Relaxed structures from a DFT study of interstitial H near the interface of pseudomorphic Al0.25Ga0.75N on GaN(0001)

They can include metastable forms and reference structures, such as a clean host or a free molecule. Learned potentials proposed many of the starting structures, and made any amorphous part.

A periodic cell (Al40Ga280HN320, charge -1), relaxed in HSE06:
641
Lattice="12.7344 11.0283 0 -12.7344 11.0283 0 0 0 25.7721" pbc="T T T"
N -0.002 1.841 0.713
N -4.779 4.593 0.713
N -1.592 4.594 0.714
N 1.587 4.595 0.714
N 4.775 4.595 0.712
N -6.368 7.351 0.67
N -3.185 7.353 0.714
N -0.002 7.352 0.669
N 3.181 7.356 0.714
N 6.366 7.354 0.67
N -11.142 10.108 0.713
N -7.963 10.108 0.714
N -4.775 10.107 0.712
N -1.594 10.108 0.714
N 1.592 10.109 0.713
N 4.772 10.109 0.713
N 7.96 10.11 0.713
N 11.139 10.109 0.713
N -9.553 12.866 0.67
N -6.369 12.868 0.711
N -3.184 12.866 0.667
N 0 12.868 0.714
N 3.183 12.867 0.669
N 6.366 12.869 0.713
N 9.549 12.867 0.669
N -4.779 15.623 0.711
N -1.59 15.623 0.712
N 1.59 15.623 0.714
N 4.777 15.622 0.714
N -3.185 18.384 0.714
N 0 18.382 0.669
N 3.183 18.383 0.713
Ga -3.185 3.671 1.336
Ga -0.002 3.676 1.349
Ga 3.182 3.671 1.334
Ga -4.781 6.435 1.336
Ga -1.588 6.436 1.336
Ga 1.585 6.437 1.335
Ga 4.779 6.437 1.333
Ga -9.552 9.19 1.348
Ga -6.368 9.184 1.334
Ga -3.185 9.19 1.347
Ga -0.001 9.185 1.335
Ga 3.182 9.191 1.348
Ga 6.366 9.186 1.335
Ga 9.55 9.191 1.348
Ga -11.139 11.95 1.335
Ga -7.965 11.95 1.333
Ga -4.772 11.95 1.331
Ga -1.598 11.95 1.333
Ga 1.596 11.95 1.335
Ga 4.769 11.95 1.335
Ga 7.962 11.951 1.335
Ga 11.136 11.951 1.335
Ga -6.368 14.705 1.344
Ga -3.185 14.699 1.331
Ga -0.001 14.705 1.347
Ga 3.183 14.699 1.336
Ga 6.366 14.705 1.349
Ga -4.781 17.464 1.333
Ga -1.588 17.465 1.333
Ga 1.586 17.465 1.335
Ga 4.779 17.464 1.336
Ga -0.001 20.214 1.335
N -3.185 3.674 3.294
N -0.002 3.676 3.301
N 3.182 3.674 3.292
N -4.778 6.434 3.294
N -1.591 6.434 3.293
N 1.588 6.435 3.293
N 4.776 6.435 3.292
N -9.553 9.19 3.301
N -6.369 9.187 3.292
N -3.184 9.19 3.3
N -0.001 9.188 3.293
N 3.183 9.191 3.301
N 6.366 9.19 3.293
N 9.55 9.192 3.301
N -11.143 11.948 3.293
N -7.963 11.948 3.291
N -4.775 11.948 3.29
N -1.594 11.948 3.292
N 1.593 11.948 3.293
N 4.773 11.949 3.293
N 7.96 11.949 3.293
N 11.139 11.949 3.293
N -6.369 14.705 3.298
N -3.184 14.703 3.29
N 0 14.705 3.3
N 3.183 14.702 3.293
N 6.366 14.705 3.302
N -4.778 17.464 3.291
N -1.591 17.463 3.292
N 1.589 17.463 3.293
N 4.776 17.462 3.293
N -0.002 20.217 3.293
Ga -0.001 1.838 3.93
Ga -4.776 4.596 3.931
Ga -1.594 4.596 3.931
Ga 1.591 4.596 3.929
Ga 4.773 4.596 3.927
Ga -6.368 7.352 3.933
Ga -3.185 7.351 3.93
Ga -0.001 7.352 3.934
Ga 3.182 7.352 3.929
Ga 6.366 7.353 3.931
Ga -11.145 10.11 3.929
Ga -7.959 10.11 3.928
Ga -4.777 10.11 3.927
Ga -1.592 10.11 3.928
Ga 1.59 10.11 3.93
Ga 4.775 10.111 3.93
Ga 7.957 10.111 3.93
Ga 11.142 10.111 3.93
Ga -9.552 12.867 3.931
Ga -6.368 12.865 3.926
Ga -3.185 12.866 3.929
Ga -0.001 12.865 3.928
Ga 3.183 12.867 3.933
Ga 6.366 12.866 3.931
Ga 9.55 12.867 3.934
Ga -4.776 15.624 3.926
Ga -1.594 15.624 3.927
Ga 1.592 15.624 3.929
Ga 4.773 15.624 3.931
Ga -3.185 18.38 3.928
Ga -0.001 18.381 3.932
Ga 3.182 18.379 3.93
N -0.002 1.839 5.886
N -4.776 4.595 5.888
N -1.593 4.596 5.887
N 1.59 4.596 5.885
N 4.773 4.596 5.882
N -6.368 7.351 5.887
N -3.185 7.351 5.886
N -0.001 7.352 5.888
N 3.182 7.353 5.885
N 6.366 7.354 5.885
N -11.145 10.11 5.885
N -7.96 10.109 5.884
N -4.777 10.108 5.883
N -1.592 10.109 5.884
N 1.591 10.109 5.886
N 4.774 10.11 5.886
N 7.957 10.111 5.886
N 11.142 10.111 5.886
N -9.553 12.866 5.885
N -6.369 12.866 5.882
N -3.184 12.866 5.883
N 0 12.866 5.884
N 3.183 12.867 5.888
N 6.366 12.867 5.887
N 9.55 12.867 5.889
N -4.776 15.624 5.882
N -1.592 15.624 5.882
N 1.592 15.624 5.885
N 4.774 15.624 5.887
N -3.184 18.381 5.883
N 0 18.381 5.886
N 3.183 18.38 5.886
Ga -3.185 3.677 6.525
Ga -0.001 3.677 6.524
Ga 3.182 3.677 6.521
Ga -4.776 6.433 6.525
Ga -1.593 6.433 6.525
Ga 1.591 6.433 6.524
Ga 4.774 6.433 6.52
Ga -9.552 9.19 6.522
Ga -6.368 9.19 6.521
Ga -3.185 9.19 6.521
Ga -0.001 9.19 6.523
Ga 3.182 9.19 6.524
Ga 6.366 9.192 6.522
Ga 9.55 9.191 6.522
Ga -11.145 11.947 6.522
Ga -7.96 11.947 6.52
Ga -4.777 11.947 6.518
Ga -1.592 11.947 6.52
Ga 1.591 11.947 6.523
Ga 4.775 11.948 6.524
Ga 7.957 11.948 6.524
Ga 11.142 11.948 6.524
Ga -6.369 14.705 6.518
Ga -3.184 14.705 6.518
Ga -0.001 14.705 6.52
Ga 3.182 14.705 6.524
Ga 6.366 14.705 6.525
Ga -4.776 17.462 6.52
Ga -1.593 17.462 6.52
Ga 1.591 17.461 6.524
Ga 4.774 17.462 6.525
Ga -0.001 20.219 6.523
N -3.185 3.677 8.48
N -0.001 3.677 8.481
N 3.182 3.677 8.473
N -4.776 6.434 8.479
N -1.593 6.433 8.479
N 1.592 6.433 8.479
N 4.773 6.434 8.473
N -9.554 9.189 8.478
N -6.368 9.189 8.474
N -3.184 9.189 8.476
N 0.001 9.189 8.477
N 3.183 9.19 8.48
N 6.366 9.193 8.476
N 9.55 9.193 8.478
N -11.146 11.947 8.476
N -7.962 11.946 8.473
N -4.777 11.946 8.47
N -1.591 11.946 8.473
N 1.592 11.947 8.476
N 4.775 11.948 8.479
N 7.958 11.949 8.479
N 11.141 11.948 8.479
N -6.369 14.705 8.473
N -3.184 14.705 8.47
N 0 14.705 8.476
N 3.182 14.705 8.479
N 6.366 14.705 8.482
N -4.776 17.464 8.473
N -1.592 17.462 8.473
N 1.59 17.461 8.478
N 4.774 17.462 8.479
N -0.002 20.219 8.478
Ga -0.001 1.838 9.118
Ga -4.775 4.597 9.119
Ga -1.593 4.597 9.119
Ga 1.594 4.596 9.119
Ga 4.773 4.596 9.112
Ga -6.368 7.353 9.116
Ga -3.184 7.352 9.119
Ga 0 7.352 9.116
Ga 3.184 7.35 9.119
Ga 6.364 7.353 9.11
Ga -11.145 10.11 9.117
Ga -7.959 10.108 9.113
Ga -4.778 10.109 9.113
Ga -1.592 10.108 9.113
Ga 1.59 10.11 9.117
Ga 4.775 10.111 9.117
Ga 7.957 10.11 9.116
Ga 11.143 10.111 9.117
Ga -9.553 12.868 9.11
Ga -6.369 12.864 9.109
Ga -3.184 12.866 9.107
Ga 0 12.866 9.113
Ga 3.182 12.867 9.115
Ga 6.366 12.866 9.118
Ga 9.55 12.867 9.116
Ga -4.775 15.625 9.109
Ga -1.594 15.624 9.112
Ga 1.59 15.624 9.118
Ga 4.773 15.625 9.119
Ga -3.183 18.38 9.112
Ga -0.002 18.38 9.115
Ga 3.181 18.379 9.118
N -0.002 1.837 11.073
N -4.774 4.598 11.075
N -1.594 4.597 11.075
N 1.596 4.596 11.074
N 4.771 4.597 11.063
N 3.185 7.348 11.074
N -6.368 7.353 11.069
N -3.184 7.35 11.074
N 0.001 7.351 11.068
N 6.362 7.356 11.059
N -11.147 10.11 11.071
N -7.959 10.104 11.065
N -4.779 10.108 11.064
N -1.59 10.105 11.066
N 1.59 10.11 11.072
N 4.776 10.113 11.072
N 7.955 10.112 11.071
N 11.144 10.113 11.072
N -9.557 12.869 11.059
N -6.371 12.861 11.059
N -3.182 12.865 11.054
N 0.003 12.865 11.066
N 3.183 12.868 11.068
N 6.366 12.865 11.074
N 9.549 12.868 11.068
N -4.774 15.628 11.059
N -1.593 15.626 11.064
N 1.591 15.624 11.073
N 4.771 15.626 11.075
N -3.18 18.382 11.064
N -0.002 18.38 11.067
N 3.181 18.376 11.073
Ga -3.184 3.676 11.715
Ga 0.002 3.677 11.704
Ga 3.188 3.674 11.718
Ga -4.778 6.437 11.715
Ga -1.59 6.436 11.715
Ga 1.591 6.433 11.716
Ga 4.779 6.429 11.717
Ga -9.553 9.189 11.701
Ga -6.366 9.191 11.716
Ga -3.187 9.194 11.705
Ga -0.001 9.187 11.713
Ga 3.184 9.188 11.703
Ga 6.365 9.188 11.711
Ga 9.55 9.191 11.7
Ga -11.142 11.949 11.712
Ga -7.968 11.944 11.699
Ga -4.775 11.947 11.702
Ga -1.59 11.945 11.699
Ga 1.593 11.948 11.713
Ga 4.772 11.949 11.714
Ga 7.96 11.949 11.713
Ga 11.14 11.95 11.714
Ga -6.368 14.704 11.69
Ga -3.184 14.702 11.702
Ga -0.006 14.704 11.704
Ga 3.18 14.703 11.715
Ga 6.366 14.706 11.703
Ga -4.778 17.469 11.699
Ga -1.593 17.459 11.716
Ga 1.586 17.462 11.715
Ga 4.776 17.465 11.715
Ga -0.002 20.215 11.714
N -9.557 9.186 13.646
N 9.55 9.196 13.646
N -8.01 11.953 13.644
N -4.746 11.965 13.649
N -1.608 11.955 13.646
N -6.364 14.701 13.625
N -3.185 14.668 13.649
N -0.007 14.703 13.65
N -4.806 17.501 13.644
N -3.184 3.644 13.674
N 3.192 3.64 13.675
N 0.003 3.678 13.651
N 1.565 6.448 13.674
N 4.81 6.443 13.675
N -4.806 6.454 13.674
N -1.562 6.453 13.674
N -6.366 9.16 13.674
N -3.187 9.195 13.65
N 0.002 9.152 13.671
N 3.185 9.187 13.65
N 6.365 9.162 13.669
N -11.12 11.963 13.67
N 1.625 11.963 13.671
N 4.745 11.967 13.672
N 7.988 11.968 13.673
N 11.11 11.968 13.672
N 3.181 14.671 13.674
N 6.366 14.707 13.65
N -1.567 17.473 13.673
N 1.557 17.477 13.673
N 4.804 17.481 13.674
N -0.004 20.181 13.673
Ga -0.001 1.841 14.291
Ga -4.778 4.599 14.292
Ga -1.588 4.597 14.292
Ga 1.6 4.591 14.296
Ga 4.801 4.58 14.319
Ga 3.191 7.347 14.296
Al -6.368 7.359 14.28
Ga -3.185 7.362 14.294
Al 0.004 7.35 14.278
Al 6.368 7.355 14.274
Ga -11.144 10.106 14.291
Ga -7.965 10.107 14.289
Ga -4.775 10.127 14.313
Ga -1.593 10.109 14.29
Ga 1.594 10.106 14.291
Ga 4.773 10.11 14.291
Ga 7.959 10.11 14.29
Ga 11.139 10.11 14.291
Al -9.554 12.863 14.274
Ga -6.383 12.858 14.261
Al -3.174 12.859 14.25
Ga -0.002 12.866 14.29
Al 3.182 12.867 14.277
Ga 6.366 12.871 14.291
Al 9.549 12.869 14.277
Ga -4.777 15.639 14.261
Ga -1.608 15.612 14.312
Ga 1.58 15.62 14.294
Ga 4.774 15.625 14.292
Ga -3.186 18.384 14.288
Al -0.008 18.375 14.279
Ga 3.178 18.381 14.292
N -3.121 12.829 16.11
N -0.007 1.876 16.247
N -4.806 4.581 16.248
N -1.559 4.58 16.248
N 0.006 7.346 16.173
N -6.368 7.357 16.174
N -3.185 7.393 16.249
N 6.359 7.373 16.168
N -11.12 10.088 16.247
N -8.004 10.071 16.243
N -1.612 10.078 16.245
N 1.627 10.087 16.247
N 4.742 10.099 16.247
N 7.988 10.099 16.247
N 11.112 10.1 16.247
N -6.448 12.847 16.174
N -9.573 12.861 16.168
N 0.014 12.897 16.245
N 3.186 12.869 16.172
N 6.366 12.905 16.247
N 9.548 12.871 16.172
N 1.553 15.602 16.249
N 4.803 15.608 16.248
N -4.8 15.701 16.174
N -3.175 18.437 16.242
N -0.008 18.376 16.173
N 3.175 18.408 16.248
N 4.855 4.548 16.269
N 1.574 4.573 16.25
N 3.194 7.378 16.25
N -4.746 10.121 16.261
N -1.589 15.589 16.261
Ga -3.183 3.672 16.85
Al 0.007 3.678 16.846
Ga -1.585 6.442 16.85
Al -9.558 9.182 16.846
Ga -6.358 9.202 16.849
Al -3.194 9.208 16.847
Al 3.188 9.184 16.846
Al 9.553 9.198 16.846
Ga -7.989 11.936 16.834
Ga -1.59 11.944 16.838
Ga 1.602 11.95 16.85
Ga -11.144 11.951 16.85
Al -0.022 14.702 16.847
Ga 3.177 14.698 16.849
Al 6.366 14.708 16.846
Ga -1.599 17.445 16.849
Ga -4.782 17.491 16.834
Ga 4.782 17.471 16.849
Ga -0.006 20.205 16.849
Ga 3.217 3.664 16.851
Ga -4.784 6.445 16.85
Ga 1.593 6.432 16.851
Ga 4.802 6.409 16.851
Ga 0.003 9.177 16.85
Ga 6.363 9.188 16.85
Ga 4.767 11.955 16.851
Ga 7.965 11.955 16.85
Ga 11.133 11.956 16.851
Ga -4.776 12.068 16.879
Al -6.229 14.624 16.892
Ga -3.289 14.642 16.879
Ga 1.575 17.461 16.851
H -4.798 13.798 17.507
N -0.004 3.676 18.739
N -9.554 9.189 18.74
N -3.182 9.181 18.743
N 3.182 9.194 18.739
N 9.549 9.194 18.74
N 0.008 14.706 18.743
N 6.367 14.705 18.739
N -3.185 3.639 18.808
N 3.172 3.639 18.813
N -1.559 6.449 18.809
N -4.809 6.45 18.81
N 1.558 6.453 18.81
N 4.801 6.461 18.813
N -6.374 9.143 18.811
N -0.001 9.153 18.81
N 6.366 9.156 18.81
N -11.114 11.966 18.809
N -7.994 11.965 18.803
N -1.627 11.966 18.805
N 1.624 11.967 18.809
N 4.742 11.968 18.809
N 7.99 11.968 18.809
N 11.108 11.968 18.809
N -6.411 14.729 18.802
N 3.185 14.666 18.808
N -4.809 17.483 18.803
N -1.556 17.49 18.811
N 1.558 17.481 18.81
N 4.805 17.477 18.808
N -0.001 20.185 18.808
N -4.745 11.919 18.862
N -3.145 14.691 18.862
Ga -0.001 1.846 19.411
Ga -4.783 4.592 19.41
Ga -1.586 4.591 19.41
Ga 1.582 4.59 19.409
Ga 4.762 4.603 19.427
Al -6.371 7.35 19.409
Al 6.367 7.35 19.408
Ga -3.182 7.358 19.41
Al -0.001 7.353 19.41
Ga 3.183 7.363 19.409
Ga -11.137 10.107 19.41
Ga -7.965 10.108 19.407
Ga -4.772 10.086 19.423
Ga -1.603 10.109 19.408
Ga 1.596 10.107 19.41
Ga 4.767 10.106 19.411
Ga 7.964 10.106 19.41
Ga 11.134 10.106 19.411
Al -9.549 12.868 19.408
Ga -6.36 12.878 19.413
Al -3.194 12.871 19.414
Ga -0.006 12.876 19.408
Al 3.181 12.867 19.41
Ga 6.366 12.875 19.411
Al 9.549 12.867 19.41
Ga -4.782 15.611 19.413
Ga -1.571 15.631 19.423
Ga 1.586 15.619 19.411
Ga 4.78 15.619 19.41
Ga -3.186 18.385 19.407
Al -0.001 18.384 19.409
Ga 3.182 18.388 19.411
N -6.37 7.348 21.302
N -0.002 7.352 21.302
N 6.365 7.354 21.302
N -9.553 12.867 21.302
N -3.183 12.865 21.312
N 3.183 12.867 21.302
N 9.549 12.867 21.301
N 0.001 18.384 21.302
N -0.002 1.876 21.371
N -4.809 4.575 21.371
N -1.562 4.575 21.371
N 1.554 4.577 21.372
N 4.793 4.585 21.392
N -3.184 7.385 21.372
N 3.18 7.393 21.372
N -11.111 10.092 21.371
N -7.993 10.089 21.371
N -4.745 10.076 21.389
N -1.626 10.089 21.372
N 1.622 10.092 21.371
N 4.741 10.092 21.371
N 7.99 10.093 21.371
N 11.109 10.092 21.371
N -6.372 12.902 21.382
N 0 12.905 21.372
N 6.366 12.904 21.371
N -4.809 15.609 21.382
N -1.549 15.613 21.389
N 1.562 15.605 21.373
N 4.807 15.603 21.371
N -3.184 18.42 21.371
N 3.183 18.417 21.372
Ga -3.185 3.668 21.972
Al -0.002 3.677 21.974
Ga 3.178 3.668 21.976
Ga -4.784 6.437 21.972
Ga -1.585 6.436 21.972
Ga 1.583 6.438 21.971
Ga 4.779 6.442 21.976
Al -9.552 9.191 21.972
Ga -6.371 9.178 21.975
Al -3.184 9.186 21.978
Ga -0.002 9.182 21.97
Al 3.181 9.192 21.973
Ga 6.366 9.182 21.971
Al 9.55 9.191 21.972
Ga -4.77 11.947 21.967
Ga -11.135 11.952 21.971
Ga -7.967 11.951 21.972
Ga -1.601 11.952 21.972
Ga 1.596 11.953 21.971
Ga 4.766 11.952 21.972
Ga 7.965 11.952 21.972
Ga 11.134 11.952 21.972
Al -6.372 14.707 21.97
Ga -3.181 14.699 21.967
Al 0.002 14.706 21.978
Ga 3.183 14.696 21.972
Al 6.366 14.704 21.973
Ga -4.784 17.466 21.972
Ga -1.584 17.47 21.975
Ga 1.583 17.466 21.972
Ga 4.781 17.465 21.972
Ga 0 20.212 21.972
N -3.185 3.637 23.931
N 3.179 3.636 23.936
N -0.003 3.676 23.869
N -4.811 6.452 23.931
N -1.558 6.452 23.931
N 1.556 6.453 23.931
N 4.808 6.457 23.936
N -6.371 9.148 23.935
N -9.553 9.19 23.868
N -3.182 9.188 23.873
N 0 9.15 23.93
N 3.182 9.192 23.869
N 6.366 9.153 23.931
N 9.549 9.192 23.868
N -11.111 11.967 23.931
N -7.997 11.966 23.933
N -4.742 11.965 23.932
N -1.625 11.966 23.933
N 1.626 11.967 23.93
N 4.74 11.968 23.931
N 7.992 11.968 23.931
N 11.106 11.968 23.931
N -6.37 14.706 23.869
N -3.183 14.666 23.932
N 0.002 14.704 23.873
N 3.184 14.665 23.931
N 6.366 14.704 23.868
N -4.811 17.485 23.933
N -1.558 17.485 23.935
N 1.556 17.482 23.931
N 4.808 17.48 23.931
N -0.001 20.18 23.931
Ga -0.001 1.843 24.53
Ga -4.781 4.593 24.531
Ga -1.589 4.593 24.531
Ga 1.585 4.593 24.532
Ga 4.778 4.594 24.528
Al -6.369 7.351 24.541
Ga -3.184 7.356 24.532
Al -0.001 7.352 24.54
Ga 3.182 7.359 24.531
Al 6.366 7.354 24.541
Ga -11.14 10.107 24.53
Ga -7.965 10.107 24.531
Ga -4.773 10.106 24.528
Ga -1.596 10.107 24.531
Ga 1.595 10.107 24.53
Ga 4.77 10.107 24.53
Ga 7.962 10.108 24.53
Ga 11.137 10.108 24.53
Al -9.553 12.866 24.541
Ga -6.368 12.871 24.526
Al -3.185 12.867 24.537
Ga -0.001 12.871 24.531
Al 3.182 12.866 24.54
Ga 6.366 12.872 24.531
Al 9.549 12.867 24.54
Ga -4.781 15.621 24.526
Ga -1.588 15.622 24.528
Ga 1.587 15.621 24.532
Ga 4.779 15.621 24.531
Ga -3.185 18.387 24.531
Al -0.001 18.382 24.541
Ga 3.182 18.386 24.53
